Relaxed structures from a DFT study of an adatom of Ni on free-standing monolayer phosphorene

They can include metastable forms and reference structures, such as a clean host or a free molecule. Learned potentials proposed many of the starting structures, and made any amorphous part.

A slab (NiP144), relaxed in HSE06:
145
Lattice="19.7035 0 0 0 27.4992 0 0 0 18" pbc="T T F"
P 0 22.403 7.545
P 1.643 11.861 7.607
P 4.928 11.862 7.608
P 8.212 11.863 7.609
P 11.492 11.863 7.608
P 14.776 11.862 7.607
P 18.061 11.861 7.606
P 0 13.33 7.591
P 3.285 13.332 7.592
P 6.57 13.333 7.595
P 9.852 13.335 7.594
P 13.134 13.333 7.594
P 16.419 13.332 7.592
P 1.649 16.45 7.583
P 18.055 16.45 7.583
P 4.935 16.453 7.594
P 8.213 16.462 7.598
P 11.489 16.462 7.598
P 14.768 16.452 7.593
P 0 17.914 7.593
P 3.292 17.92 7.603
P 6.571 17.93 7.613
P 9.851 17.936 7.616
P 13.132 17.93 7.612
P 16.411 17.919 7.603
P 1.691 20.986 7.609
P 18.013 20.983 7.605
P 1.679 25.628 7.618
P 18.026 25.632 7.619
P 1.644 7.275 7.715
P 4.932 7.278 7.705
P 8.21 7.272 7.709
P 11.494 7.272 7.709
P 14.773 7.278 7.704
P 18.061 7.275 7.715
P 0.001 8.743 7.673
P 3.286 8.744 7.671
P 6.573 8.747 7.668
P 9.852 8.739 7.672
P 13.131 8.747 7.668
P 16.419 8.744 7.671
P 4.944 21.06 7.669
P 8.212 21.075 7.686
P 11.49 21.074 7.685
P 14.759 21.057 7.668
P 3.289 22.509 7.717
P 6.571 22.544 7.719
P 9.852 22.544 7.729
P 13.132 22.542 7.718
P 16.415 22.506 7.712
P 4.918 2.699 7.835
P 8.207 2.693 7.837
P 11.496 2.693 7.836
P 14.787 2.699 7.835
P 0.001 4.203 7.81
P 3.289 4.182 7.802
P 6.565 4.159 7.808
P 9.852 4.158 7.804
P 13.139 4.159 7.807
P 16.417 4.181 7.801
P 8.207 25.647 7.806
P 11.497 25.648 7.806
P 4.899 25.689 7.815
P 14.804 25.687 7.813
P 6.569 27.121 7.839
P 9.852 27.114 7.83
P 13.136 27.121 7.838
P 3.255 27.153 7.842
P 16.447 27.153 7.842
P 1.63 2.723 7.855
P 18.076 2.723 7.856
P 0.003 27.002 8.073
P -0.001 23.181 9.612
P 1.589 24.693 9.634
P 18.114 24.693 9.633
P 0 9.612 9.731
P 3.286 9.611 9.73
P 6.57 9.61 9.728
P 9.852 9.608 9.73
P 13.134 9.61 9.727
P 16.418 9.61 9.729
P 1.643 11.078 9.699
P 4.928 11.078 9.699
P 8.212 11.077 9.7
P 11.492 11.077 9.699
P 14.776 11.077 9.698
P 18.061 11.078 9.698
P 0 14.161 9.664
P 3.285 14.161 9.666
P 6.571 14.159 9.67
P 9.852 14.161 9.669
P 13.133 14.159 9.669
P 16.419 14.161 9.666
P 1.642 15.628 9.66
P 4.929 15.626 9.668
P 8.211 15.629 9.671
P 11.493 15.628 9.671
P 14.775 15.626 9.667
P 18.061 15.628 9.66
P 0 18.705 9.679
P 3.289 18.713 9.691
P 6.571 18.719 9.703
P 9.851 18.726 9.706
P 13.131 18.717 9.703
P 16.414 18.712 9.69
P 1.64 20.174 9.686
P 4.929 20.185 9.724
P 8.208 20.193 9.739
P 11.495 20.192 9.738
P 14.774 20.183 9.724
P 18.063 20.174 9.683
P 1.651 6.528 9.821
P 4.933 6.524 9.806
P 8.211 6.509 9.81
P 11.493 6.509 9.81
P 14.771 6.523 9.805
P 18.054 6.528 9.82
P 3.289 23.274 9.825
P 6.56 23.314 9.818
P 9.852 23.31 9.828
P 13.144 23.313 9.816
P 16.416 23.27 9.82
P 6.566 0.418 9.92
P 9.852 0.419 9.916
P 13.139 0.418 9.919
P 3.224 0.456 9.949
P 16.478 0.46 9.948
P 4.916 1.879 9.918
P 8.209 1.892 9.922
P 11.495 1.891 9.921
P 14.786 1.882 9.918
P 6.566 5.045 9.858
P 9.852 5.04 9.854
P 13.138 5.044 9.857
P 0.001 5.067 9.869
P 3.293 5.058 9.859
P 16.412 5.058 9.858
P 4.91 24.775 9.857
P 8.207 24.78 9.863
P 11.498 24.78 9.863
P 14.797 24.772 9.854
P 1.727 2.084 9.993
P 17.98 2.084 9.995
Ni 19.697 26.286 10.142
P 0.001 0.815 10.455

A slab (NiP144, net moment 2 μB), relaxed in HSE06:
145
Lattice="19.7035 0 0 0 27.4992 0 0 0 18" pbc="T T F"
P 0 27.095 7.304
P 1.633 25.626 7.359
P 18.071 25.625 7.359
P 0 22.435 7.457
P 4.927 25.617 7.487
P 8.214 25.612 7.526
P 11.49 25.612 7.526
P 14.777 25.616 7.487
P 3.282 27.089 7.45
P 6.574 27.085 7.505
P 9.852 27.086 7.522
P 13.13 27.085 7.504
P 16.422 27.089 7.45
P 1.632 2.698 7.569
P 4.917 2.7 7.567
P 8.208 2.708 7.565
P 11.496 2.708 7.565
P 14.786 2.7 7.567
P 18.072 2.698 7.569
P 0 4.172 7.605
P 3.273 4.165 7.601
P 6.559 4.171 7.597
P 9.852 4.178 7.591
P 13.145 4.171 7.597
P 16.43 4.165 7.601
P 1.639 7.284 7.644
P 4.922 7.283 7.645
P 8.208 7.282 7.646
P 11.496 7.283 7.646
P 14.781 7.284 7.645
P 18.064 7.284 7.644
P 0 17.914 7.634
P 3.285 17.919 7.646
P 16.419 17.919 7.645
P 1.668 21.005 7.573
P 8.205 21.038 7.614
P 11.498 21.038 7.614
P 18.035 21.004 7.573
P 4.913 21.059 7.618
P 14.791 21.059 7.618
P 3.264 22.524 7.598
P 6.566 22.512 7.591
P 9.852 22.503 7.587
P 13.137 22.512 7.591
P 16.439 22.523 7.597
P 9.852 8.75 7.66
P 0 8.754 7.659
P 3.281 8.752 7.66
P 6.565 8.751 7.66
P 13.138 8.751 7.66
P 16.423 8.752 7.66
P 1.642 11.868 7.672
P 4.926 11.868 7.675
P 8.21 11.869 7.677
P 11.494 11.869 7.677
P 14.778 11.869 7.675
P 18.062 11.868 7.672
P 0 13.337 7.671
P 3.283 13.336 7.674
P 6.568 13.337 7.678
P 9.852 13.338 7.678
P 13.136 13.337 7.677
P 16.42 13.336 7.674
P 1.644 16.449 7.654
P 18.059 16.449 7.654
P 4.927 16.453 7.664
P 8.21 16.46 7.667
P 11.494 16.46 7.667
P 14.776 16.453 7.664
P 6.565 17.926 7.654
P 9.852 17.928 7.657
P 13.138 17.926 7.654
P 0 0.385 9.463
P 0 23.3 9.529
P 1.565 24.84 9.493
P 18.139 24.839 9.494
P 3.281 0.332 9.566
P 16.423 0.332 9.566
P 6.568 0.377 9.594
P 9.852 0.389 9.608
P 13.136 0.377 9.594
P 1.658 1.818 9.642
P 4.907 1.822 9.624
P 14.797 1.821 9.624
P 18.046 1.818 9.642
P 8.205 1.852 9.626
P 11.499 1.852 9.626
P 6.554 23.378 9.649
P 9.852 23.36 9.649
P 13.15 23.378 9.649
P 8.21 24.832 9.62
P 11.494 24.832 9.62
P 4.922 24.862 9.591
P 14.781 24.862 9.591
P 0 4.966 9.703
P 3.279 4.96 9.694
P 6.564 4.96 9.688
P 9.852 4.961 9.684
P 13.14 4.96 9.688
P 16.425 4.96 9.694
P 1.642 6.434 9.715
P 4.921 6.429 9.711
P 8.208 6.429 9.71
P 11.496 6.429 9.71
P 14.783 6.429 9.711
P 18.062 6.434 9.715
P 0 9.566 9.744
P 3.282 9.566 9.743
P 6.566 9.564 9.742
P 9.852 9.563 9.741
P 13.138 9.564 9.742
P 16.421 9.566 9.743
P 1.641 11.036 9.749
P 4.925 11.035 9.749
P 8.21 11.032 9.749
P 11.494 11.032 9.749
P 14.779 11.035 9.749
P 18.062 11.036 9.749
P 0 14.169 9.747
P 3.282 14.17 9.749
P 16.421 14.17 9.749
P 1.641 15.639 9.74
P 4.925 15.638 9.745
P 8.208 15.64 9.746
P 11.495 15.64 9.746
P 14.779 15.638 9.745
P 18.063 15.639 9.74
P 0 18.765 9.703
P 3.279 18.773 9.714
P 6.561 18.779 9.72
P 9.852 18.777 9.724
P 13.142 18.779 9.72
P 16.424 18.772 9.713
P 1.635 20.238 9.679
P 4.917 20.247 9.702
P 8.207 20.246 9.703
P 11.497 20.246 9.702
P 14.786 20.247 9.702
P 18.069 20.238 9.679
P 3.265 23.413 9.665
P 16.439 23.412 9.664
P 6.568 14.169 9.752
P 9.852 14.172 9.752
P 13.136 14.169 9.752
Ni 0 26.026 10.696

A slab (NiP144, charge -1, net moment 1 μB), relaxed in HSE06:
145
Lattice="19.7035 0 0 0 27.4992 0 0 0 18" pbc="T T F"
P 0 22.392 7.446
P 0 27.107 7.425
P 1.643 25.63 7.48
P 18.06 25.631 7.479
P 3.288 27.091 7.547
P 16.416 27.092 7.546
P 1.644 2.703 7.608
P 4.921 2.712 7.6
P 8.209 2.713 7.604
P 11.495 2.714 7.605
P 14.783 2.712 7.601
P 18.059 2.702 7.609
P 0 4.165 7.62
P 3.279 4.18 7.618
P 6.564 4.179 7.618
P 9.852 4.181 7.619
P 13.14 4.179 7.619
P 16.424 4.179 7.619
P 1.641 7.286 7.643
P 4.924 7.287 7.645
P 8.208 7.288 7.646
P 11.495 7.288 7.646
P 14.78 7.287 7.645
P 18.063 7.286 7.644
P 1.647 16.443 7.639
P 18.057 16.443 7.639
P 0 17.906 7.622
P 3.29 17.91 7.635
P 6.567 17.921 7.648
P 13.137 17.921 7.648
P 16.413 17.91 7.635
P 1.686 20.977 7.568
P 8.207 21.045 7.639
P 11.496 21.045 7.639
P 18.018 20.976 7.567
P 4.92 21.056 7.636
P 14.784 21.055 7.635
P 3.269 22.514 7.618
P 6.567 22.515 7.629
P 9.852 22.509 7.628
P 13.137 22.515 7.628
P 16.435 22.513 7.617
P 4.929 25.622 7.561
P 8.211 25.62 7.595
P 11.493 25.62 7.594
P 14.774 25.623 7.559
P 6.573 27.092 7.575
P 9.852 27.088 7.59
P 13.131 27.092 7.574
P 0 8.754 7.651
P 3.282 8.755 7.652
P 6.565 8.755 7.653
P 9.852 8.755 7.654
P 13.138 8.755 7.653
P 16.422 8.755 7.652
P 1.642 11.867 7.656
P 4.926 11.867 7.66
P 8.21 11.868 7.662
P 11.494 11.868 7.662
P 14.778 11.867 7.66
P 18.061 11.867 7.656
P 0 13.334 7.654
P 3.284 13.335 7.657
P 6.568 13.335 7.663
P 9.852 13.336 7.662
P 13.136 13.335 7.662
P 16.419 13.335 7.656
P 4.932 16.444 7.652
P 14.772 16.444 7.652
P 8.21 16.456 7.658
P 11.494 16.456 7.658
P 9.852 17.923 7.655
P 0 23.226 9.515
P 0 0.346 9.559
P 3.283 0.376 9.646
P 16.421 0.375 9.647
P 1.506 24.807 9.575
P 18.197 24.808 9.573
P 6.564 0.404 9.661
P 9.852 0.409 9.672
P 13.139 0.403 9.66
P 1.634 1.831 9.676
P 18.07 1.831 9.677
P 4.912 1.859 9.67
P 8.206 1.873 9.678
P 11.498 1.873 9.678
P 14.792 1.858 9.671
P 0 4.977 9.711
P 3.281 4.98 9.71
P 6.565 4.982 9.709
P 9.852 4.983 9.708
P 13.138 4.982 9.709
P 16.422 4.98 9.71
P 1.639 6.447 9.722
P 4.922 6.449 9.723
P 8.208 6.45 9.721
P 11.495 6.45 9.721
P 14.781 6.45 9.723
P 18.065 6.448 9.722
P 0 9.573 9.737
P 3.281 9.572 9.737
P 6.566 9.572 9.738
P 9.852 9.571 9.738
P 13.137 9.572 9.738
P 16.422 9.572 9.738
P 1.641 11.042 9.739
P 4.924 11.04 9.742
P 8.21 11.04 9.742
P 11.494 11.04 9.742
P 14.78 11.04 9.741
P 18.063 11.042 9.739
P 0 14.164 9.735
P 3.281 14.164 9.738
P 6.568 14.162 9.743
P 9.852 14.165 9.742
P 13.135 14.162 9.743
P 16.422 14.164 9.737
P 1.64 15.633 9.729
P 4.926 15.63 9.738
P 8.209 15.632 9.741
P 11.495 15.632 9.74
P 14.778 15.63 9.737
P 18.063 15.634 9.729
P 0 18.746 9.697
P 3.28 18.753 9.712
P 6.563 18.76 9.725
P 9.852 18.761 9.731
P 13.141 18.761 9.724
P 16.423 18.753 9.712
P 1.637 20.218 9.676
P 4.918 20.227 9.717
P 8.207 20.228 9.722
P 11.497 20.228 9.722
P 14.786 20.227 9.716
P 18.067 20.218 9.675
P 3.245 23.401 9.691
P 6.551 23.361 9.699
P 9.852 23.352 9.701
P 13.153 23.361 9.698
P 16.459 23.401 9.689
P 4.912 24.838 9.656
P 8.206 24.82 9.686
P 11.499 24.82 9.685
P 14.792 24.838 9.654
Ni 0 26.013 10.575

A slab (NiP144, charge +2), relaxed in r2SCAN+rVV10:
145
Lattice="19.7268 0 0 0 27.5215 0 0 0 18" pbc="T T F"
P 1.665 25.66 7.446
P 18.062 25.66 7.446
P 0 27.126 7.411
P 4.952 25.64 7.545
P 14.775 25.641 7.545
P 3.317 27.125 7.517
P 16.41 27.125 7.517
P 0 22.393 7.587
P 8.228 25.636 7.592
P 11.499 25.636 7.592
P 6.593 27.115 7.572
P 9.863 27.112 7.591
P 13.133 27.115 7.572
P 1.638 2.722 7.712
P 4.93 2.744 7.684
P 8.217 2.747 7.678
P 11.51 2.747 7.678
P 14.797 2.743 7.684
P 18.088 2.722 7.712
P 6.572 4.213 7.745
P 9.863 4.212 7.739
P 13.155 4.213 7.745
P 1.67 20.981 7.739
P 18.057 20.981 7.739
P 3.276 22.493 7.704
P 6.576 22.494 7.698
P 9.863 22.489 7.695
P 13.151 22.494 7.698
P 16.451 22.493 7.704
P 0 4.187 7.77
P 3.275 4.194 7.769
P 16.452 4.193 7.769
P 1.644 7.283 7.831
P 4.929 7.284 7.822
P 8.219 7.287 7.815
P 11.508 7.287 7.815
P 14.798 7.284 7.822
P 18.083 7.283 7.831
P 0 8.746 7.824
P 3.286 8.749 7.823
P 16.441 8.749 7.823
P 6.573 8.751 7.817
P 9.863 8.753 7.816
P 13.153 8.751 7.817
P 1.645 11.88 7.806
P 4.933 11.879 7.806
P 8.22 11.878 7.805
P 11.507 11.878 7.805
P 14.794 11.879 7.806
P 18.082 11.88 7.806
P 0 13.345 7.808
P 3.289 13.346 7.808
P 6.577 13.347 7.808
P 9.863 13.348 7.806
P 13.15 13.347 7.808
P 16.438 13.346 7.809
P 1.647 16.476 7.819
P 4.935 16.474 7.823
P 8.219 16.477 7.823
P 11.507 16.477 7.823
P 14.792 16.474 7.823
P 18.08 16.476 7.819
P 0 17.935 7.83
P 3.292 17.938 7.833
P 6.575 17.944 7.826
P 9.863 17.943 7.824
P 13.152 17.944 7.826
P 16.435 17.938 7.833
P 4.926 21.035 7.77
P 8.217 21.023 7.755
P 11.51 21.023 7.755
P 14.8 21.036 7.77
P 0 0.292 9.556
P 3.308 0.329 9.643
P 16.419 0.328 9.643
P 1.573 24.883 9.554
P 18.154 24.883 9.553
P 6.581 0.372 9.683
P 9.863 0.383 9.696
P 13.145 0.372 9.683
P 4.926 1.821 9.737
P 8.218 1.845 9.74
P 11.509 1.845 9.739
P 14.801 1.82 9.737
P 0 23.365 9.654
P 4.936 24.885 9.664
P 8.222 24.86 9.704
P 11.505 24.86 9.704
P 14.791 24.886 9.663
P 1.644 1.761 9.761
P 18.083 1.76 9.761
P 6.567 23.406 9.754
P 9.863 23.39 9.756
P 13.16 23.407 9.754
P 3.269 23.455 9.76
P 16.458 23.455 9.76
P 0 4.963 9.88
P 3.288 4.966 9.88
P 6.576 4.964 9.864
P 9.863 4.965 9.858
P 13.151 4.964 9.864
P 16.438 4.966 9.88
P 1.643 6.433 9.912
P 4.933 6.435 9.903
P 8.22 6.435 9.896
P 11.507 6.435 9.896
P 14.794 6.435 9.904
P 18.083 6.433 9.912
P 0 9.59 9.912
P 3.288 9.589 9.911
P 6.575 9.586 9.908
P 9.863 9.586 9.908
P 13.151 9.586 9.908
P 16.439 9.589 9.912
P 1.644 11.056 9.898
P 4.933 11.055 9.899
P 8.219 11.054 9.898
P 11.508 11.054 9.898
P 14.794 11.055 9.899
P 18.083 11.056 9.898
P 0 14.17 9.9
P 3.289 14.169 9.901
P 6.578 14.168 9.902
P 9.863 14.17 9.9
P 13.149 14.168 9.902
P 16.438 14.169 9.901
P 1.644 15.634 9.91
P 4.934 15.635 9.913
P 8.22 15.638 9.912
P 11.507 15.638 9.912
P 14.793 15.635 9.913
P 18.082 15.634 9.91
P 0 18.784 9.912
P 3.292 18.787 9.915
P 6.577 18.794 9.909
P 9.863 18.795 9.905
P 13.149 18.794 9.909
P 16.434 18.787 9.915
P 1.644 20.249 9.865
P 18.083 20.249 9.865
P 4.932 20.263 9.882
P 8.22 20.265 9.872
P 11.507 20.265 9.872
P 14.795 20.263 9.882
Ni 0 25.957 10.589

A slab (NiP144, charge +2), relaxed in rev-vdW-DF2:
145
Lattice="19.8523 0 0 0 27.2467 0 0 0 18" pbc="T T F"
P 1.669 25.38 7.431
P 18.184 25.38 7.431
P 0 26.873 7.385
P 0 22.166 7.536
P 4.976 25.361 7.508
P 8.277 25.358 7.544
P 11.575 25.358 7.544
P 14.876 25.362 7.508
P 3.33 26.871 7.485
P 6.629 26.859 7.525
P 9.926 26.858 7.539
P 13.223 26.859 7.525
P 16.523 26.871 7.485
P 4.962 2.709 7.634
P 8.27 2.706 7.633
P 11.582 2.706 7.633
P 14.89 2.709 7.634
P 1.652 2.697 7.657
P 18.2 2.696 7.657
P 0 4.183 7.721
P 3.302 4.19 7.718
P 6.617 4.199 7.704
P 9.926 4.195 7.701
P 13.235 4.198 7.704
P 16.55 4.19 7.718
P 1.655 11.743 7.717
P 4.964 11.742 7.718
P 8.273 11.742 7.718
P 11.58 11.742 7.718
P 14.888 11.742 7.718
P 18.197 11.743 7.717
P 0 13.234 7.721
P 3.31 13.235 7.722
P 6.619 13.235 7.722
P 9.926 13.236 7.722
P 13.233 13.235 7.722
P 16.542 13.235 7.722
P 1.682 20.732 7.704
P 18.17 20.732 7.704
P 4.962 20.791 7.735
P 8.271 20.785 7.73
P 11.581 20.785 7.73
P 14.89 20.791 7.736
P 3.298 22.269 7.661
P 6.619 22.277 7.661
P 9.926 22.275 7.661
P 13.234 22.277 7.661
P 16.555 22.269 7.661
P 1.655 7.188 7.779
P 4.961 7.187 7.772
P 8.272 7.189 7.766
P 11.58 7.189 7.766
P 14.891 7.187 7.772
P 18.198 7.188 7.779
P 0 8.675 7.757
P 3.308 8.676 7.756
P 6.617 8.676 7.751
P 9.926 8.679 7.752
P 13.236 8.676 7.751
P 16.545 8.676 7.756
P 1.657 16.301 7.758
P 4.968 16.298 7.764
P 8.272 16.304 7.766
P 11.581 16.304 7.766
P 14.885 16.298 7.764
P 18.195 16.301 7.758
P 0 17.784 7.79
P 3.314 17.785 7.791
P 6.617 17.793 7.789
P 9.926 17.792 7.788
P 13.235 17.793 7.789
P 16.539 17.785 7.791
P 0 0.317 9.547
P 3.324 0.318 9.639
P 16.528 0.318 9.639
P 0 23.08 9.642
P 1.579 24.628 9.567
P 18.274 24.628 9.567
P 6.619 0.35 9.668
P 13.233 0.35 9.668
P 9.926 0.354 9.679
P 1.662 1.791 9.749
P 4.958 1.828 9.727
P 8.271 1.841 9.731
P 11.582 1.841 9.731
P 14.894 1.828 9.727
P 18.191 1.791 9.749
P 4.963 24.65 9.659
P 8.273 24.637 9.692
P 11.58 24.637 9.692
P 14.889 24.65 9.659
P 1.655 10.976 9.849
P 4.965 10.975 9.85
P 8.272 10.973 9.849
P 11.581 10.973 9.849
P 14.888 10.975 9.85
P 18.198 10.976 9.849
P 9.926 23.145 9.756
P 3.295 23.184 9.758
P 6.612 23.154 9.753
P 13.241 23.154 9.753
P 16.557 23.184 9.758
P 0 4.903 9.867
P 3.31 4.904 9.867
P 6.618 4.9 9.857
P 9.926 4.901 9.854
P 13.234 4.9 9.858
P 16.543 4.904 9.867
P 1.655 6.397 9.9
P 4.966 6.397 9.894
P 8.273 6.396 9.889
P 11.58 6.396 9.889
P 14.887 6.397 9.894
P 18.198 6.397 9.9
P 0 9.487 9.876
P 3.309 9.487 9.876
P 6.617 9.482 9.873
P 9.926 9.482 9.875
P 13.235 9.482 9.873
P 16.543 9.487 9.877
P 0 13.998 9.854
P 3.309 13.997 9.855
P 6.619 13.995 9.857
P 9.926 13.997 9.856
P 13.233 13.995 9.857
P 16.543 13.997 9.855
P 1.655 15.486 9.879
P 4.965 15.486 9.884
P 8.272 15.489 9.885
P 11.581 15.489 9.885
P 14.887 15.486 9.884
P 18.198 15.486 9.879
P 0 18.568 9.914
P 3.313 18.573 9.914
P 6.618 18.58 9.913
P 9.926 18.581 9.911
P 13.234 18.58 9.913
P 16.539 18.573 9.914
P 1.653 20.06 9.868
P 4.963 20.074 9.885
P 8.272 20.076 9.881
P 11.581 20.076 9.881
P 14.89 20.074 9.885
P 18.199 20.06 9.868
Ni 0 25.717 10.615

A slab (NiP144, charge +1, net moment 1 μB), relaxed in r2SCAN+rVV10:
145
Lattice="19.7268 0 0 0 27.5215 0 0 0 18" pbc="T T F"
P 0 27.128 7.411
P 1.666 25.662 7.453
P 18.061 25.662 7.453
P 3.319 27.128 7.536
P 16.408 27.128 7.536
P 0 22.405 7.594
P 4.954 25.641 7.562
P 8.228 25.637 7.61
P 11.499 25.637 7.61
P 14.773 25.641 7.562
P 6.594 27.119 7.591
P 9.863 27.115 7.61
P 13.132 27.119 7.591
P 1.64 2.72 7.711
P 4.931 2.734 7.687
P 8.219 2.738 7.681
P 11.508 2.738 7.681
P 14.795 2.734 7.687
P 18.087 2.719 7.711
P 6.573 4.207 7.736
P 9.863 4.209 7.73
P 13.154 4.207 7.736
P 1.672 20.99 7.724
P 8.218 21.03 7.741
P 11.509 21.03 7.741
P 18.055 20.99 7.723
P 3.277 22.506 7.701
P 6.577 22.505 7.697
P 9.863 22.5 7.693
P 13.15 22.505 7.697
P 16.45 22.506 7.701
P 0 4.185 7.759
P 3.279 4.19 7.758
P 16.448 4.19 7.758
P 1.644 7.297 7.839
P 4.929 7.298 7.829
P 8.219 7.3 7.821
P 11.508 7.3 7.821
P 14.797 7.298 7.829
P 18.083 7.297 7.839
P 3.286 8.765 7.849
P 6.574 8.767 7.844
P 9.863 8.769 7.842
P 13.153 8.767 7.844
P 16.441 8.765 7.849
P 1.647 16.461 7.841
P 4.936 16.458 7.846
P 8.219 16.464 7.846
P 11.507 16.464 7.846
P 14.791 16.458 7.846
P 18.08 16.461 7.841
P 0 17.922 7.833
P 3.293 17.925 7.834
P 6.575 17.932 7.827
P 9.863 17.933 7.826
P 13.152 17.932 7.827
P 16.434 17.925 7.833
P 4.927 21.044 7.755
P 14.8 21.044 7.755
P 0 8.762 7.851
P 1.645 11.88 7.864
P 4.934 11.879 7.865
P 8.221 11.879 7.865
P 11.506 11.879 7.865
P 14.793 11.879 7.865
P 18.082 11.88 7.864
P 0 13.345 7.865
P 3.29 13.347 7.865
P 6.577 13.348 7.866
P 9.863 13.349 7.866
P 13.149 13.348 7.866
P 16.437 13.347 7.865
P 0 0.317 9.546
P 1.576 24.872 9.554
P 18.151 24.872 9.554
P 3.309 0.334 9.66
P 16.418 0.334 9.66
P 6.583 0.376 9.7
P 9.863 0.389 9.713
P 13.143 0.376 9.7
P 4.927 1.828 9.743
P 14.799 1.828 9.743
P 8.218 1.855 9.746
P 11.509 1.855 9.746
P 0 23.35 9.66
P 4.941 24.885 9.679
P 8.223 24.857 9.719
P 11.504 24.857 9.718
P 14.786 24.885 9.678
P 1.648 1.775 9.764
P 18.079 1.775 9.764
P 9.863 4.96 9.848
P 1.644 20.256 9.847
P 18.082 20.256 9.847
P 3.276 23.448 9.762
P 6.569 23.398 9.756
P 9.863 23.383 9.758
P 13.158 23.398 9.756
P 16.451 23.448 9.762
P 0 4.96 9.867
P 3.289 4.96 9.868
P 6.577 4.959 9.853
P 13.15 4.959 9.853
P 16.438 4.96 9.868
P 1.644 6.428 9.91
P 4.934 6.43 9.901
P 8.22 6.431 9.893
P 11.507 6.431 9.893
P 14.793 6.43 9.901
P 18.083 6.428 9.91
P 0 9.579 9.945
P 3.289 9.577 9.945
P 6.576 9.573 9.942
P 9.863 9.571 9.941
P 13.151 9.573 9.942
P 16.438 9.577 9.945
P 0 14.182 9.95
P 1.645 15.649 9.939
P 18.082 15.649 9.939
P 4.934 15.651 9.944
P 8.22 15.656 9.943
P 11.507 15.656 9.943
P 14.793 15.651 9.943
P 0 18.791 9.903
P 3.293 18.793 9.906
P 6.577 18.801 9.9
P 9.863 18.801 9.898
P 13.15 18.801 9.9
P 16.434 18.793 9.906
P 4.931 20.271 9.866
P 8.22 20.273 9.857
P 11.507 20.273 9.857
P 14.796 20.271 9.866
P 1.645 11.046 9.95
P 4.934 11.046 9.951
P 8.22 11.044 9.951
P 11.507 11.044 9.951
P 14.793 11.046 9.951
P 18.082 11.046 9.95
P 3.289 14.182 9.951
P 6.578 14.18 9.953
P 9.863 14.184 9.952
P 13.148 14.18 9.953
P 16.437 14.182 9.951
Ni 0 25.965 10.589

A slab (NiP144, charge +1, net moment 1 μB), relaxed in rev-vdW-DF2:
145
Lattice="19.8523 0 0 0 27.2467 0 0 0 18" pbc="T T F"
P 1.665 25.38 7.445
P 18.187 25.38 7.445
P 0 26.875 7.387
P 0 22.186 7.47
P 4.974 25.365 7.523
P 14.879 25.364 7.524
P 3.325 26.869 7.502
P 6.628 26.863 7.543
P 13.225 26.862 7.543
P 16.527 26.869 7.503
P 1.656 2.679 7.624
P 4.963 2.687 7.607
P 8.271 2.684 7.608
P 11.581 2.684 7.608
P 14.89 2.687 7.608
P 18.197 2.679 7.624
P 6.617 4.179 7.647
P 9.926 4.177 7.644
P 13.235 4.179 7.647
P 1.691 20.749 7.611
P 18.162 20.748 7.611
P 3.298 22.299 7.62
P 6.619 22.305 7.623
P 9.926 22.303 7.623
P 13.234 22.306 7.624
P 16.554 22.298 7.62
P 8.276 25.363 7.559
P 11.576 25.362 7.56
P 9.926 26.86 7.558
P 0 4.166 7.655
P 3.306 4.175 7.653
P 16.546 4.175 7.654
P 1.655 7.199 7.704
P 4.963 7.199 7.699
P 8.272 7.199 7.694
P 11.581 7.199 7.694
P 14.89 7.199 7.699
P 18.198 7.199 7.704
P 0 8.688 7.699
P 3.309 8.69 7.699
P 6.617 8.691 7.696
P 9.926 8.692 7.697
P 13.235 8.691 7.696
P 16.544 8.69 7.699
P 1.656 11.741 7.691
P 4.965 11.74 7.693
P 8.273 11.739 7.694
P 11.579 11.739 7.694
P 14.887 11.74 7.693
P 18.197 11.741 7.691
P 0 13.232 7.69
P 3.311 13.233 7.692
P 6.62 13.233 7.694
P 9.926 13.234 7.694
P 13.233 13.233 7.694
P 16.542 13.233 7.692
P 1.659 16.282 7.687
P 4.97 16.28 7.696
P 8.273 16.288 7.7
P 11.579 16.287 7.7
P 14.882 16.279 7.696
P 18.194 16.282 7.687
P 0 17.767 7.69
P 3.316 17.769 7.695
P 6.618 17.779 7.699
P 9.926 17.78 7.7
P 13.234 17.779 7.699
P 16.536 17.769 7.695
P 4.963 20.817 7.659
P 8.271 20.81 7.656
P 11.581 20.811 7.656
P 14.889 20.817 7.658
P 0 0.338 9.545
P 3.319 0.334 9.65
P 0 23.031 9.583
P 1.555 24.601 9.574
P 18.297 24.601 9.574
P 16.534 0.334 9.65
P 6.619 0.365 9.68
P 9.926 0.371 9.692
P 13.234 0.365 9.68
P 1.66 1.817 9.725
P 4.956 1.845 9.712
P 14.897 1.845 9.712
P 18.192 1.816 9.725
P 8.27 1.861 9.717
P 11.583 1.861 9.717
P 6.608 23.135 9.729
P 9.926 23.125 9.733
P 13.245 23.135 9.73
P 3.29 23.165 9.732
P 16.563 23.164 9.731
P 4.959 24.636 9.667
P 8.271 24.62 9.699
P 11.581 24.62 9.7
P 14.894 24.636 9.668
P 0 4.909 9.793
P 3.31 4.911 9.794
P 6.618 4.908 9.79
P 9.926 4.908 9.787
P 13.234 4.908 9.79
P 16.542 4.911 9.794
P 1.654 6.402 9.822
P 4.965 6.404 9.818
P 8.273 6.403 9.813
P 11.58 6.403 9.814
P 14.887 6.404 9.818
P 18.198 6.402 9.822
P 0 9.474 9.823
P 3.309 9.473 9.824
P 6.617 9.47 9.824
P 9.926 9.468 9.825
P 13.235 9.47 9.824
P 16.543 9.473 9.824
P 1.655 10.965 9.817
P 4.964 10.964 9.819
P 8.272 10.963 9.82
P 11.58 10.963 9.82
P 14.888 10.964 9.819
P 18.198 10.965 9.817
P 0 14.012 9.815
P 3.309 14.012 9.817
P 6.62 14.008 9.822
P 9.926 14.011 9.821
P 13.233 14.008 9.822
P 16.543 14.012 9.817
P 1.655 15.503 9.816
P 4.966 15.502 9.823
P 8.272 15.505 9.826
P 11.581 15.505 9.826
P 14.887 15.502 9.823
P 18.198 15.503 9.816
P 0 18.564 9.807
P 3.312 18.567 9.813
P 6.618 18.576 9.818
P 9.926 18.577 9.819
P 13.235 18.576 9.818
P 16.54 18.567 9.813
P 1.654 20.055 9.767
P 4.961 20.068 9.796
P 8.271 20.071 9.796
P 11.581 20.071 9.796
P 14.891 20.068 9.796
P 18.198 20.055 9.767
Ni 0 25.741 10.613
